Relaxed surfaces of TaNi5Te2 (I4/mmm)

Miller indices refer to the conventional cell with roughly a = 3.7 Å, c = 19.5 Å. A slab's termination, or an adsorbate's site, needn't be the most stable one. Unless it was free, the lattice is the bulk crystal's, which may come from another functional.

A (001) slab (10 Ni, 2 Ta and 4 Te atoms), relaxed in r2SCAN+rVV10:
16
Lattice="3.579 0 0 0 3.579 0 0 0 32.6144" pbc="T T F"
Te 0 0 7.441
Ni 1.789 0 9.259
Ni 0 1.789 9.259
Ta 0 0 11.091
Ni 1.789 1.789 11.096
Ni 1.789 0 12.925
Ni 0 1.789 12.925
Te 0 0 14.739
Te 1.789 1.789 17.876
Ni 1.789 0 19.69
Ni 0 1.789 19.69
Ni 0 0 21.518
Ta 1.789 1.789 21.523
Ni 1.789 0 23.355
Ni 0 1.789 23.355
Te 1.789 1.789 25.174
